Relaxed structures: GaSb/AlSb on GaAs0.3125Sb0.6875(001)

Each layer is strained to the substrate's lattice, and an alloy is one quasirandom cell.

A superlattice of the two layers (Al6Ga6Sb12), relaxed in r2SCAN:
24
Lattice="4.2186 0 0 0 4.2186 0 0 0 37.7712" pbc="T T T"
Ga 0 0 0.764
Sb 2.109 0 2.324
Ga 2.109 2.109 3.885
Sb 0 2.109 5.445
Ga 0 0 7.004
Sb 2.109 0 8.565
Ga 2.109 2.109 10.125
Sb 0 2.109 11.684
Ga 0 0 13.242
Sb 2.109 0 14.801
Ga 2.109 2.109 16.36
Sb 0 2.109 17.924
Al 0 0 19.508
Sb 2.109 0 21.095
Al 2.109 2.109 22.682
Sb 0 2.109 24.269
Al 0 0 25.856
Sb 2.109 0 27.444
Al 2.109 2.109 29.032
Sb 0 2.109 30.62
Al 0 0 32.208
Sb 2.109 0 33.797
Al 2.109 2.109 35.386
Sb 0 2.109 36.971
